Relaxed surfaces of ZrW4O12 (P21/c)

Miller indices refer to the conventional cell with roughly a = 9.6 Å, b = 4.8 Å, c = 10.1 Å, beta = 118.1°. A slab's termination, or an adsorbate's site, needn't be the most stable one. Unless it was free, the lattice is the bulk crystal's, which may come from another functional.

A (21-1) slab (96 O, 32 W and 8 Zr atoms), relaxed in r2SCAN+rVV10:
136
Lattice="11.0451 0 0 -2.7628 10.7204 0 0 0 28.9029" pbc="T T F"
O 6.504 3.68 7.416
O 8.856 1.722 7.478
O 4.28 1.066 8.033
O 1.932 2.422 8.004
O 6.408 8.283 8.091
O 4.106 9.764 8.098
O 1.633 5.2 8.926
O -0.159 7.03 8.896
Zr 5.535 0.019 9.148
W 6.688 3.617 9.093
O -0.733 10.556 9.15
W 8.676 1.927 9.151
O 1.501 9.022 9.185
Zr 11.019 0.054 9.348
O -0.275 2.139 9.27
W 3.376 2.137 9.275
O 4.55 3.432 9.263
O 6.592 5.625 9.302
O 3.64 7.433 9.287
O 8.694 8.608 9.256
W 1.119 3.525 9.37
O 8.572 3.848 9.448
W 5.02 8.664 9.362
O 6.293 10.547 9.443
O 6.749 1.661 9.518
W 1.668 7.1 9.555
W 7.174 7.277 9.559
W -0.398 8.751 9.714
O 4.232 0.957 10.665
O 2.053 2.594 10.731
O 3.968 9.749 10.753
O 6.23 8.197 10.873
O -0.013 4.377 10.966
O 8.427 6.57 11.038
O 6.368 3.657 11.307
O 3.972 5.163 11.268
O 1.753 6.771 11.258
O 0.127 0.033 11.355
O 8.936 1.795 11.395
O -0.585 8.856 11.437
O 3.866 7.761 12.541
O 1.827 9.537 12.457
O 6.372 1.027 12.588
Zr 7.584 2.683 12.605
W 5.264 4.648 12.645
O 2.4 0.558 12.702
O 4.134 2.793 12.686
W -0.306 4.606 12.73
O 6.526 5.875 12.737
W 3.122 6.161 12.679
W 3.718 9.787 12.715
O 5.886 10.195 12.734
W 4.447 0.722 12.841
W 9.932 0.683 12.803
O 0.027 2.496 12.84
Zr 2.07 2.644 12.791
W 8.691 6.254 12.779
O 8.812 4.296 12.93
O 1.739 4.729 12.874
W -1.77 9.859 12.948
O -0.459 6.515 13.039
O 8.475 8.276 12.998
O 6.342 3.55 14.11
O 4.052 5.22 14.095
O 8.815 1.709 14.157
O 0.08 0.162 14.27
O 1.966 7.078 14.323
O -0.582 9.209 14.447
O 4.004 9.478 14.456
O 4.219 0.889 14.58
O 6.106 7.805 14.633
O 8.415 6.257 14.746
O 2.134 2.747 14.808
O -0.157 4.416 14.793
O 6.644 1.451 15.864
O 5.993 10.411 15.905
O 4.446 3.238 16.029
O 8.418 3.671 15.973
W 5.192 8.828 15.955
W 8.54 1.712 16.124
Zr 4.115 5.323 16.112
O 6.158 5.471 16.063
W 1.738 7.245 16.062
W 7.299 7.284 16.1
W 3.064 1.806 16.224
O -0.34 2.092 16.166
W 6.492 3.361 16.173
O 2.052 5.173 16.217
O 3.785 7.409 16.201
O 8.582 8.492 16.169
W -0.295 8.9 16.188
W 0.921 3.319 16.258
Zr 9.646 5.284 16.298
O -0.186 6.94 16.315
O 2.319 0.206 16.362
O 1.595 9.15 16.446
O 8.295 6.172 17.508
O 6.058 7.933 17.548
O 4.007 9.831 17.466
O 4.432 1.196 17.645
O 2.213 2.803 17.635
O -0.183 4.309 17.596
O 8.804 1.396 17.865
O 6.198 3.589 17.937
O 8.238 10.49 18.03
O 4.132 5.373 18.172
O 1.953 7.01 18.238
O -0.545 8.938 18.15
W 3.821 9.936 19.189
W 10.056 0.689 19.344
W 4.517 0.867 19.348
O -0.564 6.306 19.385
O 8.659 4.119 19.455
W 5.066 4.442 19.533
O 8.175 8.14 19.46
W -1.597 10.023 19.541
O 2.545 0.534 19.616
O -0.407 2.341 19.601
O 1.635 4.534 19.64
W 2.809 5.83 19.628
O 6.46 5.828 19.633
Zr 6.212 7.912 19.555
O 5.773 10.079 19.647
O 1.922 9.665 19.718
W -0.503 4.35 19.81
W 8.554 6.039 19.752
Zr 0.65 7.948 19.755
O 4.156 8.131 19.753
O 6.344 0.937 20.007
O 4.552 2.767 19.977
O -0.684 8.923 20.805
O 8.06 10.404 20.812
O 4.253 5.544 20.899
O 1.905 6.901 20.87
O 8.375 6.245 21.425
O -0.319 4.287 21.487

A (010) slab (72 O, 24 W and 6 Zr atoms), relaxed in r2SCAN+rVV10:
102
Lattice="9.6143 0 0 -4.7778 8.7404 0 0 0 29.4157" pbc="T T F"
O 0.047 6.908 7.242
O 4.245 2.592 7.317
O 0.653 1.581 7.63
O 5.002 6.849 7.581
O 0.708 4.353 7.811
O 6.255 4.344 8.239
Zr 4.865 8.621 8.646
W 0.043 6.02 8.691
W 4.804 3.061 8.846
W 0.303 2.879 8.85
W 5.061 5.607 8.95
O -0.885 4.334 9.545
O 8.654 1.585 9.571
O 3.666 4.455 9.589
O 1.529 6.288 9.617
O -1.154 7.02 9.694
O 3.938 7.226 9.849
O 6.4 0.094 9.908
O 3.902 1.614 9.886
O -3.308 8.736 9.947
O 1.543 2.743 10.057
O 6.324 2.802 10.232
O 6.215 5.865 10.376
W 2.388 7.451 11.017
W 2.619 1.246 11.161
Zr -2.093 4.335 11.183
W 7.081 1.296 11.264
W -2.247 7.541 11.255
O 3.562 8.709 11.995
O -1.294 2.735 12.064
O 3.557 5.919 12.177
O -1.294 5.954 12.21
O 1.139 6.999 12.208
O 0.925 4.315 12.254
O -1.187 8.687 12.283
O 3.552 2.63 12.351
O 1.085 1.536 12.493
O 5.905 1.511 12.533
O 5.997 4.32 12.649
O -3.715 7.212 12.576
W 0.277 5.679 13.446
W 4.765 5.654 13.428
Zr 0.063 0.022 13.543
W 0.315 3.045 13.606
W 4.796 3.031 13.555
O -0.916 4.378 14.36
O 8.74 1.586 14.483
O 3.936 7.17 14.532
O 1.544 6.037 14.639
O -0.832 7.155 14.6
O 6.441 0.009 14.709
O 4.053 4.379 14.707
O 3.933 1.667 14.777
O 1.557 2.785 14.816
O 6.325 2.8 14.884
O 6.351 5.957 14.933
O 1.473 0.008 15.055
W -2.074 7.415 15.81
Zr -2.326 4.392 15.872
W 2.407 7.401 15.861
W 2.666 1.309 15.969
W 7.154 1.284 15.988
O -1.326 2.842 16.84
O 3.608 8.69 16.766
O -1.304 5.906 16.922
O 3.516 5.881 16.882
O 1.202 4.316 17.132
O 1.163 7 17.065
O 5.946 1.549 17.238
O 1.095 1.584 17.205
O 3.528 2.628 17.207
O -1.464 8.685 17.162
O 5.951 4.339 17.421
O -3.683 7.105 17.352
W 0.142 3.171 18.16
W 4.692 5.667 18.151
Zr -4.482 8.706 18.232
W 0.23 5.616 18.254
W 4.777 3.081 18.398
O 8.604 1.494 19.039
O 3.935 7.172 19.183
O -0.846 7.114 19.358
O -0.919 4.366 19.469
O 4.011 4.464 19.508
O 1.513 5.984 19.53
O 6.327 2.855 19.566
O 1.235 2.65 19.722
O 6.055 0.085 19.827
O 3.918 1.918 19.799
O 6.265 5.955 19.845
O -3.273 8.704 19.87
W 7.449 1.237 20.465
W -2.086 7.249 20.565
W 2.415 7.431 20.57
W 2.432 1.65 20.725
Zr 7.254 4.251 20.77
O 3.866 8.714 21.177
O -1.681 8.724 21.605
O 7.391 2.479 21.835
O -1.736 5.951 21.786
O 1.856 6.962 22.099
O 2.436 2.538 22.174
